Relaxed surfaces of TlBiCl6 (C2/m)

Miller indices refer to the conventional cell with roughly a = 6.6 Å, b = 10.8 Å, c = 6.6 Å, beta = 107.5°. A slab's termination, or an adsorbate's site, needn't be the most stable one. Unless it was free, the lattice is the bulk crystal's, which may come from another functional.

A (010) slab (3 Bi, 18 Cl and 3 Tl atoms), relaxed in r2SCAN+rVV10:
24
Lattice="6.6035 0 0 1.9871 6.3141 0 0 0 28.9722" pbc="T T F"
Cl 5.481 1.488 7.225
Cl 3.109 4.826 7.225
Tl 0 0 9.034
Cl 2.112 1.604 9
Bi 4.295 3.157 9.042
Cl 6.478 4.71 9
Cl 5.472 1.47 10.851
Cl 3.119 4.844 10.851
Cl 2.126 1.682 12.673
Cl 6.464 4.632 12.673
Bi 3.302 0 14.486
Cl 5.487 1.55 14.486
Tl 0.994 3.157 14.486
Cl 3.104 4.764 14.486
Cl 2.126 1.682 16.299
Cl 6.464 4.632 16.299
Cl 5.472 1.47 18.121
Cl 3.119 4.844 18.121
Tl 0 0 19.938
Bi 4.295 3.157 19.93
Cl 2.112 1.604 19.972
Cl 6.478 4.71 19.972
Cl 5.481 1.488 21.747
Cl 3.109 4.826 21.747

A (010) slab (4 Bi, 24 Cl and 4 Tl atoms), relaxed in r2SCAN+rVV10 with the first 12 atoms held:
32
Lattice="6.6035 0 0 1.9871 6.3141 0 0 0 34.391" pbc="T T F"
Bi 3.302 0 14.486
Cl 5.486 1.544 14.486
Tl 0.994 3.157 14.486
Cl 3.105 4.77 14.486
Cl 2.132 1.678 16.323
Cl 6.458 4.636 16.323
Cl 5.465 1.479 18.068
Cl 3.126 4.835 18.068
Tl 0 0 19.905
Cl 2.111 1.613 19.905
Bi 4.295 3.157 19.905
Cl 6.479 4.701 19.905
Cl 5.481 1.488 7.225
Cl 3.109 4.826 7.225
Tl 0 0 9.034
Cl 2.112 1.604 9
Bi 4.295 3.157 9.042
Cl 6.478 4.71 9
Cl 5.472 1.47 10.851
Cl 3.119 4.844 10.851
Cl 2.126 1.682 12.673
Cl 6.464 4.632 12.673
Cl 5.471 1.475 21.718
Cl 3.12 4.839 21.718
Cl 2.125 1.687 23.54
Cl 6.465 4.627 23.54
Bi 3.302 0 25.349
Cl 5.485 1.553 25.391
Tl 0.994 3.157 25.357
Cl 3.106 4.761 25.391
Cl 2.116 1.669 27.166
Cl 6.475 4.645 27.166
